Relaxed structures from a DFT study of interstitial H at the perfect basal screw dislocation in AlN (P63mc)

They can include metastable forms and reference structures, such as a clean host or a free molecule. Learned potentials proposed many of the starting structures, and made any amorphous part.

The defect in the dipole's cell (Al288HN288, charge -1), relaxed in r2SCAN:
577
Lattice="16.2484 -14.9327 1.5532 16.1962 14.9327 -1.5536 0 0 12.4276" pbc="T T T"
N 22.708 7.225 -0.691
Al 10.13 7.758 -0.599
Al 20.919 7.786 -0.491
N 20.927 9.683 -0.462
Al 11.931 10.24 -0.452
N 20.912 4.726 -0.392
Al 11.942 5.278 -0.386
N 11.927 7.172 -0.44
N 17.322 7.185 -0.371
Al 15.528 7.77 -0.362
N 15.529 9.664 -0.365
Al 17.322 10.258 -0.36
N 15.535 4.69 -0.281
Al 17.327 5.289 -0.295
N 17.319 12.154 -0.291
Al 15.525 12.744 -0.267
N 11.927 2.189 -0.161
Al 20.915 2.826 -0.212
N 17.315 2.203 -0.114
Al 15.53 2.793 -0.129
N 15.562 -0.293 0.124
Al 17.349 0.306 0.103
N 20.958 -0.289 0.201
Al 11.96 0.287 0.161
N 25.427 2.139 0.227
N 3.771 2.2 0.183
Al 29.028 2.797 0.199
N 17.356 -2.78 0.296
Al 15.564 -2.191 0.269
Al 22.727 0.366 0.295
N 11.966 -2.793 0.358
Al 20.965 -2.186 0.396
N 10.201 -0.309 0.352
Al 10.178 -2.195 0.502
Al 7.441 2.785 0.518
N 10.167 -5.258 0.617
Al 22.76 -4.674 0.629
N 22.748 -2.781 0.606
N 7.439 4.68 0.582
Al 25.436 5.301 0.6
N 26.384 -5.28 0.929
Al 6.532 -4.674 0.925
N 23.614 4.816 0.876
N 9.214 7.164 0.94
Al 23.637 7.759 0.857
N 6.519 -2.771 0.957
Al 23.725 2.884 1.004
Al 9.224 5.267 0.953
Al 26.392 -2.197 1.053
N 20.018 7.198 1.085
Al 12.836 7.759 1.12
N 12.84 9.647 1.105
Al 20.02 10.259 1.111
N 28.182 -2.805 1.196
Al 4.728 -2.2 1.169
N 26.411 -0.324 1.206
N 9.177 2.183 1.238
N 12.847 4.684 1.195
Al 20.022 5.3 1.173
N 14.63 7.174 1.192
Al 18.224 7.775 1.175
N 18.224 9.671 1.185
Al 14.628 10.251 1.19
Al 6.479 0.321 1.303
N 18.226 4.704 1.266
Al 14.638 5.28 1.258
N 14.631 12.145 1.27
Al 18.221 12.742 1.271
N 4.717 -0.301 1.371
N 31.774 -0.292 1.434
Al 28.151 0.311 1.403
N 14.626 2.196 1.443
N 19.988 2.21 1.379
Al 12.839 2.79 1.379
Al 18.217 2.804 1.415
Al 1.112 0.304 1.459
N 14.636 -12.73 1.676
Al 18.237 -12.134 1.699
N 12.876 -0.302 1.73
N 18.253 -0.292 1.682
Al 14.656 0.296 1.659
Al 20.04 0.319 1.703
N 28.087 2.208 1.732
N 18.257 -10.235 1.842
N 14.664 -2.785 1.839
Al 18.261 -2.189 1.842
Al 4.68 2.805 1.778
N 12.874 -10.237 1.915
Al 14.661 -9.65 1.852
Al 20.048 -9.642 1.929
N 14.662 -7.751 1.915
Al 18.256 -7.161 1.934
N 18.26 -5.267 1.925
Al 14.663 -4.68 1.918
N 20.048 -2.788 1.943
Al 12.871 -2.198 1.884
Al 9.222 0.269 1.898
N 6.434 2.174 1.938
Al 26.215 2.807 1.928
N 20.05 -7.75 2.02
Al 12.866 -7.163 1.985
N 12.871 -5.268 1.997
Al 20.057 -4.68 1.999
N 23.727 -0.31 1.986
N 9.238 -2.777 2.099
N 26.394 4.731 2.112
Al 6.504 5.266 2.125
N 9.246 -7.729 2.159
Al 23.668 -7.175 2.238
N 23.675 -5.278 2.207
Al 9.247 -4.682 2.19
Al 23.677 -2.193 2.175
H 24.628 3.311 2.201
N 22.721 7.194 2.446
N 7.452 -5.26 2.453
Al 25.469 -4.691 2.468
Al 7.454 -2.192 2.499
Al 22.734 5.287 2.499
Al 10.131 7.755 2.509
N 25.46 -2.801 2.561
N 10.156 4.678 2.554
Al 20.93 7.774 2.622
N 20.932 9.674 2.646
N 3.816 -2.778 2.723
N 7.501 -0.296 2.71
N 20.931 4.712 2.724
Al 11.943 5.277 2.722
N 11.929 7.171 2.669
N 17.324 7.184 2.737
Al 15.53 7.768 2.745
N 15.53 9.662 2.743
Al 11.939 10.227 2.655
Al 17.323 10.257 2.748
Al 29.083 -2.195 2.776
Al 25.456 0.224 2.805
N 22.596 2.122 2.764
Al 10.152 2.792 2.779
N 15.537 4.689 2.827
Al 17.329 5.288 2.813
N 17.321 12.153 2.817
Al 15.526 12.742 2.84
N 29.093 -0.3 2.929
N 11.927 2.188 2.947
Al 20.9 2.805 2.9
N 2.022 -0.292 2.986
Al 3.803 0.309 2.974
Al 30.864 0.302 3.005
N 17.315 2.202 2.994
Al 15.53 2.792 2.979
N 17.336 -12.731 3.228
Al 15.542 -12.137 3.242
N 15.561 -0.294 3.231
Al 17.348 0.304 3.209
N 20.93 -0.321 3.307
Al 11.96 0.286 3.268
N 3.771 2.2 3.289
Al 29.026 2.793 3.284
N 15.564 -10.239 3.39
Al 17.353 -9.646 3.402
N 17.356 -2.782 3.402
Al 15.564 -2.192 3.376
Al 22.694 0.321 3.383
N 20.956 -10.231 3.482
Al 11.97 -9.644 3.496
N 17.356 -7.751 3.478
N 11.964 -7.74 3.546
Al 15.56 -7.164 3.471
N 15.565 -5.268 3.472
Al 17.359 -4.677 3.47
N 11.966 -2.795 3.465
Al 20.956 -2.205 3.502
N 10.2 -0.31 3.458
Al 20.96 -7.167 3.591
N 20.964 -5.272 3.572
Al 11.963 -4.69 3.559
Al 10.177 -2.197 3.608
N 25.458 2.023 3.645
Al 7.441 2.785 3.625
Al 10.161 -7.167 3.704
N 10.166 -5.263 3.729
Al 22.76 -4.679 3.738
N 22.746 -2.786 3.716
N 7.439 4.68 3.689
Al 25.452 5.281 3.702
N 22.752 -7.77 3.766
N 26.387 -5.284 4.038
Al 6.534 -4.675 4.032
N 9.214 7.163 4.048
Al 23.642 7.768 3.972
N 6.52 -2.772 4.064
Al 23.707 2.781 4.064
N 23.664 4.693 4.052
Al 9.225 5.266 4.06
Al 26.409 -2.242 4.164
N 20.019 7.19 4.193
Al 12.836 7.759 4.231
N 12.84 9.647 4.219
Al 20.023 10.254 4.218
N 28.201 -2.824 4.302
Al 4.729 -2.2 4.277
N 26.457 -0.39 4.317
N 9.177 2.183 4.344
N 12.847 4.684 4.302
Al 20.027 5.293 4.279
N 14.631 7.174 4.3
Al 18.226 7.772 4.282
N 18.227 9.669 4.292
Al 14.63 10.249 4.298
Al 6.479 0.321 4.41
N 18.23 4.701 4.374
Al 14.639 5.279 4.365
N 14.634 12.142 4.379
Al 18.222 12.741 4.378
N 4.718 -0.302 4.479
N 31.777 -0.293 4.54
Al 28.18 0.282 4.506
N 19.983 2.2 4.497
Al 12.839 2.79 4.486
Al 18.215 2.8 4.526
Al 1.115 0.303 4.566
N 14.626 2.196 4.55
N 14.637 -12.731 4.776
Al 18.237 -12.134 4.804
N 12.876 -0.302 4.837
N 18.246 -0.295 4.792
Al 14.655 0.295 4.766
Al 20.032 0.31 4.807
N 18.257 -10.235 4.948
N 14.664 -2.785 4.946
Al 18.258 -2.192 4.95
N 28.167 2.188 4.851
Al 4.68 2.805 4.885
N 12.874 -10.24 5.025
Al 14.661 -9.651 4.96
Al 20.048 -9.642 5.036
N 14.662 -7.752 5.024
Al 18.256 -7.162 5.041
N 18.259 -5.268 5.032
Al 14.663 -4.681 5.025
Al 12.87 -2.198 4.99
Al 9.222 0.269 5.004
N 6.435 2.174 5.045
N 20.05 -7.75 5.128
Al 12.866 -7.164 5.093
N 12.871 -5.269 5.107
Al 20.056 -4.681 5.109
N 20.045 -2.789 5.056
N 23.729 -0.31 5.077
Al 26.39 2.794 5.061
N 9.238 -2.776 5.206
N 26.38 4.693 5.221
Al 6.505 5.267 5.232
N 9.241 -7.746 5.276
Al 23.668 -7.177 5.345
N 23.675 -5.28 5.315
Al 9.249 -4.679 5.296
Al 23.685 -2.193 5.28
N 22.726 7.173 5.548
N 7.454 -5.258 5.563
Al 25.469 -4.696 5.579
Al 7.454 -2.191 5.606
Al 22.735 5.262 5.622
Al 10.131 7.755 5.618
N 25.46 -2.809 5.671
N 10.155 4.677 5.661
Al 20.934 7.767 5.728
N 3.818 -2.781 5.831
N 7.501 -0.295 5.817
Al 25.457 0.308 5.813
N 20.932 4.707 5.833
Al 11.942 5.277 5.829
N 11.928 7.17 5.776
N 17.324 7.183 5.844
N 20.936 9.668 5.753
Al 11.93 10.241 5.761
Al 29.088 -2.201 5.884
N 22.666 2.171 5.854
Al 10.152 2.792 5.886
N 15.537 4.69 5.934
Al 17.33 5.287 5.919
Al 15.53 7.768 5.852
N 15.532 9.662 5.851
Al 17.324 10.256 5.855
N 17.322 12.152 5.924
Al 15.528 12.741 5.948
N 29.104 -0.308 6.042
Al 20.92 2.803 5.995
N 2.023 -0.293 6.093
Al 3.804 0.309 6.081
Al 30.873 0.298 6.115
N 11.927 2.188 6.054
N 17.314 2.201 6.104
Al 15.529 2.792 6.087
N 17.339 -12.731 6.333
Al 15.546 -12.139 6.344
N 15.559 -0.295 6.339
Al 17.346 0.303 6.318
N 20.947 -0.303 6.409
Al 11.96 0.287 6.375
N 3.772 2.2 6.396
Al 29.073 2.798 6.401
N 15.566 -10.24 6.497
Al 17.355 -9.646 6.509
N 17.355 -2.781 6.511
Al 15.563 -2.192 6.484
Al 22.717 0.33 6.48
N 20.956 -10.231 6.589
Al 11.968 -9.647 6.602
N 17.357 -7.751 6.586
Al 15.562 -7.163 6.577
N 15.565 -5.267 6.58
Al 17.359 -4.676 6.577
N 11.965 -2.795 6.572
Al 20.961 -2.196 6.607
N 10.201 -0.309 6.565
N 25.413 2.202 6.595
N 11.958 -7.747 6.654
Al 20.961 -7.166 6.699
N 20.966 -5.271 6.68
Al 11.963 -4.688 6.666
Al 10.178 -2.195 6.715
Al 7.441 2.786 6.732
Al 10.159 -7.165 6.811
N 10.166 -5.264 6.835
Al 22.761 -4.674 6.844
N 22.748 -2.78 6.821
N 7.439 4.68 6.796
Al 25.448 5.277 6.816
N 22.753 -7.768 6.874
N 26.386 -5.285 7.148
Al 6.534 -4.671 7.139
Al 23.642 7.765 7.075
N 6.52 -2.771 7.172
N 23.663 4.697 7.174
Al 9.224 5.267 7.168
N 9.214 7.164 7.155
Al 26.393 -2.186 7.255
Al 23.677 2.794 7.257
N 20.019 7.19 7.298
Al 12.834 7.764 7.336
N 12.837 9.654 7.323
Al 20.023 10.254 7.323
N 28.182 -2.802 7.408
Al 4.729 -2.199 7.384
N 26.419 -0.304 7.39
N 12.846 4.684 7.409
Al 20.024 5.293 7.385
N 14.628 7.176 7.406
Al 18.226 7.772 7.388
N 18.227 9.669 7.399
Al 14.628 10.252 7.404
Al 6.479 0.322 7.517
N 9.177 2.184 7.451
N 18.229 4.7 7.48
Al 14.637 5.281 7.471
N 14.629 12.146 7.484
Al 18.222 12.741 7.486
N 4.718 -0.301 7.586
N 31.781 -0.295 7.65
Al 28.175 0.294 7.603
N 20 2.205 7.598
Al 12.839 2.79 7.593
Al 18.222 2.8 7.63
Al 1.118 0.303 7.674
N 14.626 2.195 7.658
N 14.663 -12.734 7.889
Al 18.239 -12.134 7.91
N 12.876 -0.302 7.944
N 18.253 -0.292 7.897
Al 14.656 0.296 7.874
Al 20.04 0.315 7.913
N 28.16 2.199 7.938
Al 4.68 2.806 7.992
N 12.879 -10.237 8.13
N 18.258 -10.235 8.055
Al 14.667 -9.647 8.066
Al 20.049 -9.641 8.143
N 14.663 -7.75 8.131
Al 18.257 -7.16 8.148
N 18.261 -5.265 8.139
Al 14.664 -4.68 8.132
N 14.664 -2.785 8.053
Al 12.87 -2.198 8.098
Al 18.26 -2.189 8.056
Al 9.223 0.271 8.111
Al 26.382 2.813 8.12
N 20.051 -7.748 8.235
Al 12.866 -7.164 8.199
N 12.871 -5.27 8.212
Al 20.058 -4.677 8.216
N 20.049 -2.782 8.161
N 23.721 -0.293 8.188
N 6.434 2.174 8.152
N 9.238 -2.775 8.313
N 26.384 4.704 8.326
Al 6.505 5.268 8.338
N 9.242 -7.751 8.38
N 23.677 -5.272 8.422
Al 9.249 -4.677 8.402
Al 23.68 -2.182 8.385
Al 23.67 -7.171 8.453
N 7.454 -5.26 8.666
Al 25.471 -4.678 8.68
Al 7.454 -2.188 8.713
Al 22.729 5.279 8.731
N 22.724 7.184 8.651
Al 10.13 7.761 8.723
N 25.462 -2.783 8.768
N 10.155 4.678 8.768
Al 20.93 7.772 8.834
N 3.817 -2.781 8.937
N 7.502 -0.293 8.923
N 20.928 4.715 8.941
Al 11.942 5.279 8.935
N 11.926 7.174 8.882
N 17.32 7.184 8.948
N 20.935 9.673 8.859
Al 11.93 10.245 8.868
Al 29.082 -2.194 8.989
Al 25.447 0.293 8.95
N 22.665 2.185 8.961
Al 10.152 2.793 8.993
N 15.534 4.689 9.039
Al 17.325 5.288 9.024
Al 15.527 7.77 8.958
N 15.529 9.664 8.957
Al 17.321 10.258 8.96
N 17.318 12.154 9.03
N 29.095 -0.301 9.142
Al 20.915 2.813 9.107
Al 15.523 12.744 9.055
N 2.023 -0.293 9.202
Al 3.804 0.31 9.189
Al 30.869 0.3 9.219
N 11.927 2.189 9.161
N 17.318 2.201 9.208
Al 15.531 2.792 9.193
N 17.347 -12.732 9.442
N 15.562 -0.294 9.445
Al 17.351 0.304 9.424
Al 15.559 -12.137 9.456
N 20.946 -0.297 9.518
Al 11.96 0.288 9.482
N 3.772 2.201 9.504
Al 29.069 2.801 9.502
N 15.568 -10.238 9.604
Al 17.357 -9.644 9.616
N 17.357 -2.779 9.618
Al 15.564 -2.191 9.59
Al 22.712 0.334 9.599
N 25.408 2.201 9.633
N 20.957 -10.23 9.696
Al 11.972 -9.641 9.71
N 17.357 -7.749 9.693
Al 15.562 -7.161 9.684
N 15.566 -5.266 9.686
Al 17.36 -4.674 9.684
N 11.966 -2.795 9.679
Al 20.962 -2.191 9.715
N 10.201 -0.308 9.672
N 11.959 -7.744 9.76
Al 20.961 -7.164 9.806
N 20.967 -5.267 9.786
Al 11.963 -4.688 9.772
Al 10.178 -2.194 9.821
Al 7.441 2.786 9.839
Al 10.159 -7.164 9.917
N 10.166 -5.263 9.94
N 22.749 -2.774 9.927
N 7.439 4.68 9.902
Al 25.446 5.285 9.923
N 22.753 -7.766 9.98
Al 22.762 -4.67 9.951
Al 6.533 -4.668 10.243
Al 23.642 7.784 10.174
N 26.383 -5.276 10.251
N 6.52 -2.768 10.276
N 23.659 4.707 10.267
Al 9.224 5.268 10.273
N 9.214 7.165 10.26
Al 26.394 -2.189 10.365
Al 23.679 2.804 10.375
N 20.01 7.197 10.401
Al 12.833 7.764 10.442
N 12.836 9.654 10.428
Al 20.019 10.259 10.428
N 28.182 -2.799 10.515
Al 4.728 -2.197 10.489
N 26.42 -0.311 10.5
N 12.846 4.684 10.515
Al 20.009 5.301 10.489
N 14.628 7.176 10.513
Al 18.22 7.776 10.493
N 18.223 9.672 10.505
Al 14.626 10.253 10.511
Al 6.48 0.322 10.624
N 9.176 2.183 10.558
N 18.22 4.701 10.584
Al 14.637 5.281 10.578
N 14.626 12.148 10.592
Al 18.22 12.743 10.592
N 4.718 -0.3 10.693
Al 28.174 0.297 10.711
N 20 2.21 10.705
Al 12.839 2.79 10.699
Al 18.221 2.802 10.737
N 31.772 -0.292 10.758
Al 1.112 0.304 10.782
N 14.626 2.196 10.763
N 14.66 -12.732 10.99
Al 18.239 -12.134 11.021
N 18.256 -0.289 11.005
Al 14.656 0.296 10.98
Al 20.043 0.32 11.026
N 28.166 2.197 11.031
N 12.876 -0.301 11.051
Al 4.68 2.805 11.1
N 12.879 -10.235 11.235
N 18.258 -10.235 11.163
Al 14.667 -9.647 11.174
Al 20.048 -9.641 11.25
N 14.663 -7.749 11.237
N 18.262 -5.264 11.246
Al 14.664 -4.68 11.239
N 14.664 -2.784 11.16
Al 12.871 -2.197 11.204
Al 18.262 -2.187 11.164
Al 9.222 0.269 11.219
Al 26.388 2.795 11.193
N 20.051 -7.749 11.34
Al 12.866 -7.163 11.307
Al 18.258 -7.159 11.255
N 12.871 -5.269 11.318
Al 20.059 -4.674 11.323
N 20.051 -2.779 11.269
N 23.716 -0.286 11.297
N 6.434 2.175 11.259
N 9.239 -2.771 11.418
N 26.378 4.695 11.426
Al 6.505 5.267 11.445
N 9.24 -7.743 11.484
N 23.677 -5.273 11.528
Al 9.251 -4.672 11.508
Al 23.676 -2.174 11.496
Al 23.669 -7.172 11.559
N 7.456 -5.247 11.769
Al 25.469 -4.678 11.788
Al 7.454 -2.19 11.82
Al 22.699 5.328 11.799
N 25.46 -2.782 11.877
N 10.155 4.678 11.874
N 3.816 -2.777 12.042
N 7.501 -0.294 12.031
Al 29.078 -2.191 12.1
Al 25.455 0.286 12.067
N 22.667 2.209 12.062
Al 10.152 2.792 12.1
N 2.021 -0.292 12.308
N 29.081 -0.296 12.257
Al 3.803 0.31 12.295
Al 30.857 0.303 12.331
N 17.338 -12.731 12.551
Al 15.546 -12.138 12.568
N 15.566 -10.24 12.712
Al 17.355 -9.646 12.723
N 20.956 -10.23 12.803
Al 11.965 -9.645 12.817
N 17.357 -7.75 12.799
Al 15.562 -7.162 12.792
N 15.566 -5.266 12.793
Al 17.36 -4.675 12.791
N 11.958 -7.745 12.866
Al 20.961 -7.167 12.912
N 20.966 -5.272 12.892
Al 11.964 -4.686 12.879
Al 10.16 -7.158 13.021
N 22.753 -7.768 13.086
